Relaxed structures from a DFT study of F on Se's site beside a vacancy of Se in the same plane in free-standing monolayer 2H-WSe2

They can include metastable forms and reference structures, such as a clean host or a free molecule. Learned potentials proposed many of the starting structures, and made any amorphous part.

A slab (FSe70W36, net moment 1 μB), relaxed in rev-vdW-DF2:
107
Lattice="19.8263 0 0 -9.9132 17.1701 0 0 0 19" pbc="T T F"
Se -1.702 4.768 7.642
Se 0.005 1.856 7.722
Se 16.55 1.929 7.823
Se 3.314 1.929 7.874
Se 13.237 1.928 7.938
Se 1.616 4.776 7.865
Se 14.873 4.8 7.887
Se -3.331 7.641 7.858
Se 0.003 7.612 7.871
Se 13.199 7.635 7.947
Se -4.966 10.495 7.937
Se -1.648 10.516 7.91
Se -6.611 13.343 7.943
Se -3.3 13.365 7.939
Se -8.264 16.179 7.878
Se -4.948 16.22 7.926
Se 4.979 16.226 7.943
Se 8.275 16.183 7.888
Se 6.614 1.924 7.957
Se 9.922 1.924 7.973
Se 4.928 4.779 7.971
Se 8.248 4.779 7.993
Se 11.561 4.779 7.966
Se 3.295 7.606 7.972
Se 6.593 7.622 8.001
Se 9.898 7.627 7.993
Se 1.66 10.484 7.954
Se 4.951 10.476 7.993
Se 8.249 10.477 7.993
Se 11.554 10.484 7.971
Se 6.609 13.34 7.973
Se 9.907 13.332 7.956
Se 0.016 13.367 7.953
Se 3.318 13.355 7.975
Se -1.639 16.231 7.955
Se 1.671 16.231 7.963
W -1.553 2.955 9.347
W 0.008 0.024 9.501
W 1.561 2.823 9.463
W -0.204 5.647 9.472
W -3.17 5.717 9.471
W -1.662 8.566 9.544
W 3.27 0.017 9.564
W 6.603 0.009 9.624
W 9.927 0.011 9.643
W 13.256 0.028 9.627
W 16.593 0.054 9.563
W 4.927 2.857 9.622
W 11.596 2.873 9.641
W 14.949 2.901 9.559
W 3.222 5.682 9.629
W 13.244 5.731 9.617
W -4.946 8.571 9.601
W 1.618 8.55 9.614
W -6.607 11.443 9.634
W -3.303 11.445 9.608
W -0.003 11.442 9.618
W -8.264 14.316 9.615
W -4.963 14.315 9.615
W -1.649 14.315 9.627
W 1.665 14.32 9.643
W 4.976 14.33 9.644
W 8.272 14.322 9.629
W 8.257 2.863 9.657
W 6.577 5.712 9.674
W 9.917 5.718 9.669
W 4.929 8.563 9.672
W 8.249 8.576 9.68
W 11.568 8.582 9.654
W 3.295 11.441 9.656
W 6.604 11.444 9.67
W 9.91 11.443 9.658
F 0.027 1.871 10.716
Se 3.181 1.93 11.226
Se 16.762 2.076 11.166
Se 1.386 4.659 11.2
Se 15.031 4.799 11.221
Se -3.24 7.549 11.231
Se -0.095 7.503 11.221
Se -8.299 16.274 11.247
Se 6.578 1.905 11.316
Se 9.937 1.916 11.325
Se 13.314 1.952 11.283
Se 4.878 4.744 11.323
Se 8.25 4.762 11.346
Se 11.614 4.772 11.326
Se 3.233 7.581 11.319
Se 9.922 7.626 11.349
Se 13.253 7.622 11.309
Se -4.936 10.472 11.295
Se -1.657 10.45 11.268
Se 1.62 10.457 11.309
Se 4.936 10.485 11.345
Se 11.578 10.494 11.331
Se 0 13.35 11.306
Se -6.61 13.367 11.301
Se -3.309 13.353 11.294
Se 3.315 13.369 11.325
Se 6.623 13.381 11.328
Se 9.921 13.375 11.316
Se -4.998 16.241 11.276
Se -1.656 16.223 11.309
Se 1.687 16.24 11.314
Se 5.034 16.286 11.286
Se 8.313 16.297 11.253
Se 6.582 7.617 11.358
Se 8.259 10.495 11.351

A slab (FSe70W36, charge -1), relaxed in rev-vdW-DF2:
107
Lattice="19.8263 0 0 -9.9132 17.1701 0 0 0 19" pbc="T T F"
Se -1.732 4.829 7.598
Se -0.014 1.828 7.75
Se 16.583 1.946 7.863
Se 1.599 4.733 7.924
Se 14.845 4.807 7.888
Se 0.011 7.633 7.878
Se -3.345 7.673 7.851
Se -1.643 10.536 7.923
Se -8.255 16.18 7.933
Se 3.286 1.926 7.953
Se 6.615 1.919 7.997
Se 9.925 1.926 8.013
Se 13.244 1.928 7.968
Se 4.905 4.767 8.029
Se 8.231 4.774 8.041
Se 11.546 4.778 7.997
Se 3.284 7.582 8.024
Se 9.882 7.625 8.03
Se 13.183 7.642 7.965
Se -4.97 10.509 7.953
Se 1.67 10.497 7.985
Se 4.949 10.471 8.04
Se 8.239 10.475 8.037
Se 11.544 10.487 8.002
Se -6.606 13.346 7.973
Se 6.614 13.345 8.026
Se 9.902 13.333 7.997
Se -3.292 13.377 7.966
Se 0.028 13.379 7.985
Se 3.332 13.366 8.019
Se -4.942 16.225 7.965
Se -1.629 16.237 7.994
Se 1.687 16.238 8.005
Se 5.008 16.241 7.996
Se 8.295 16.195 7.957
Se 6.578 7.614 8.051
W -1.486 3.061 9.325
W -3.203 5.736 9.444
W 1.468 2.768 9.539
W -0.25 5.664 9.458
W -1.667 8.579 9.544
W 0.04 0.022 9.59
W 16.619 0.07 9.621
W 14.957 2.921 9.568
W 13.236 5.738 9.634
W -4.953 8.582 9.61
W 1.611 8.563 9.642
W 0.001 11.45 9.643
W -3.301 11.451 9.625
W -4.953 14.314 9.647
W -6.628 17.168 9.619
W 6.611 0.007 9.666
W 9.937 0.014 9.682
W 13.271 0.038 9.668
W 4.941 2.846 9.671
W 8.258 2.855 9.701
W 11.605 2.874 9.675
W 3.196 5.66 9.686
W 6.56 5.704 9.724
W 9.909 5.717 9.706
W 4.915 8.558 9.719
W 8.24 8.573 9.723
W 11.561 8.583 9.682
W -6.605 11.442 9.658
W 3.296 11.449 9.697
W 6.6 11.442 9.717
W 9.907 11.441 9.696
W -8.257 14.299 9.653
W -1.64 14.318 9.658
W 1.674 14.327 9.682
W 4.984 14.341 9.694
W 8.28 14.321 9.683
F 0.245 1.604 10.998
Se 16.847 2.141 11.157
Se 1.284 4.636 11.24
Se 15.035 4.812 11.226
Se -0.111 7.508 11.223
Se -3.245 7.552 11.226
Se 3.178 1.927 11.266
Se 13.342 1.97 11.312
Se 13.254 7.628 11.326
Se -1.659 10.449 11.281
Se -4.931 10.471 11.312
Se 1.614 10.464 11.342
Se -3.3 13.349 11.321
Se -6.597 13.354 11.332
Se 0.005 13.351 11.338
Se -8.263 16.227 11.305
Se -4.98 16.229 11.322
Se -1.644 16.22 11.346
Se 5.048 16.304 11.332
Se 8.321 16.293 11.316
Se 6.587 1.895 11.367
Se 9.949 1.919 11.363
Se 4.859 4.731 11.375
Se 8.246 4.759 11.387
Se 11.617 4.777 11.354
Se 3.207 7.573 11.358
Se 6.571 7.612 11.402
Se 9.92 7.625 11.384
Se 4.928 10.482 11.389
Se 8.258 10.492 11.393
Se 11.581 10.492 11.359
Se 3.319 13.376 11.368
Se 6.625 13.38 11.376
Se 9.929 13.366 11.361
Se 1.699 16.248 11.353

A slab (FSe70W36, charge -2, net moment 1 μB), relaxed in rev-vdW-DF2:
107
Lattice="19.8263 0 0 -9.9132 17.1701 0 0 0 19" pbc="T T F"
Se -1.67 4.863 7.573
Se 1.67 4.864 7.572
Se 4.998 4.756 7.843
Se 14.828 4.756 7.844
Se -3.338 7.666 7.826
Se 0 7.691 7.773
Se 3.338 7.667 7.826
Se 6.622 7.64 7.934
Se 13.204 7.64 7.934
Se -1.66 10.534 7.909
Se 1.659 10.534 7.909
Se 3.213 1.916 7.976
Se 6.594 1.896 7.963
Se 9.913 1.904 7.981
Se 13.232 1.896 7.963
Se 16.613 1.916 7.976
Se 8.269 4.761 7.953
Se 11.557 4.761 7.953
Se 9.913 7.63 7.965
Se -4.964 10.52 7.95
Se 4.964 10.52 7.95
Se 8.263 10.504 7.986
Se 11.563 10.504 7.986
Se -6.612 13.371 8.01
Se -3.319 13.387 7.989
Se 0 13.386 7.976
Se 3.319 13.387 7.99
Se 6.612 13.371 8.01
Se 9.913 13.365 8.023
Se -8.299 16.231 8.044
Se -5.008 16.248 8.03
Se -1.665 16.229 7.996
Se 1.665 16.229 7.996
Se 5.008 16.248 8.031
Se 8.299 16.231 8.044
Se 0 2 8.167
W 0 5.584 9.286
W -3.256 5.661 9.394
W 3.256 5.661 9.393
W -1.701 3.32 9.546
W 1.701 3.321 9.546
W -1.657 8.559 9.505
W 1.657 8.559 9.505
W 4.907 2.88 9.592
W 8.243 2.865 9.645
W 11.582 2.866 9.645
W 14.919 2.881 9.592
W 6.586 5.72 9.596
W 9.913 5.717 9.641
W 13.24 5.72 9.596
W -4.945 8.577 9.585
W 4.945 8.577 9.585
W 8.256 8.577 9.642
W 11.57 8.577 9.642
W -3.296 11.445 9.631
W 0 11.44 9.61
W 3.295 11.445 9.631
W 3.243 0.031 9.718
W 6.594 0.02 9.674
W 9.913 0.006 9.669
W 13.232 0.02 9.675
W 16.582 0.031 9.718
W -6.597 11.439 9.664
W 6.597 11.439 9.665
W 9.913 11.438 9.679
W -8.251 14.305 9.708
W -4.961 14.322 9.691
W -1.655 14.317 9.668
W 1.655 14.317 9.668
W 4.961 14.322 9.691
W 8.251 14.305 9.708
W 9.913 17.101 9.791
Se 0 7.42 11.073
Se 4.821 4.793 11.223
Se 15.005 4.793 11.223
Se -3.231 7.503 11.166
Se 3.231 7.502 11.166
F 0.001 1.271 11.257
Se 9.913 1.93 11.328
Se 6.547 1.956 11.314
Se 13.279 1.956 11.315
Se 3.134 2.091 11.282
Se 16.692 2.091 11.282
Se -0.001 3.996 11.327
Se 8.225 4.781 11.307
Se 11.601 4.781 11.307
Se 6.569 7.614 11.288
Se 9.913 7.621 11.322
Se 13.257 7.614 11.288
Se -4.921 10.448 11.31
Se -1.635 10.411 11.259
Se 1.634 10.411 11.259
Se 4.921 10.448 11.31
Se 8.248 10.469 11.341
Se 11.579 10.469 11.341
Se -3.296 13.336 11.342
Se 0 13.325 11.326
Se 3.295 13.336 11.342
Se -1.659 16.229 11.349
Se 1.659 16.229 11.349
Se -6.591 13.328 11.367
Se 6.591 13.328 11.368
Se 9.913 13.331 11.374
Se -8.232 16.174 11.428
Se 8.232 16.174 11.428
Se -4.972 16.254 11.366
Se 4.972 16.254 11.366
